Relaxed crystal structures

ZrAuZn (P63/mmc), relaxed in r2SCAN:
{"group": "P6_3/mmc", "cell": {"a": 4.711, "c": 5.714}, "sites": [["Zr", "2c", "1/3", "2/3", 0.25], ["Au", "2d", "1/3", "2/3", 0.75], ["Zn", "2a", 0, 0, 0]]}
